Relaxed crystal structures

DyAsO4 (I41/amd), relaxed in PBE:
{"group": "I4_1/amd", "origin": 2, "cell": {"a": 7.147, "c": 6.339}, "sites": [["Dy", "4a", 0, 0.75, 0.125], ["As", "4b", 0, 0.25, 0.375], ["O", "16h", 0, 0.0692, 0.1984]]}

SnSiO4 (I41/amd), relaxed in PBE:
{"group": "I4_1/amd", "origin": 2, "cell": {"a": 6.565, "c": 6.117}, "sites": [["Sn", "4a", 0, 0.75, 0.125], ["Si", "4b", 0, 0.25, 0.375], ["O", "16h", 0, 0.065, 0.1935]]}
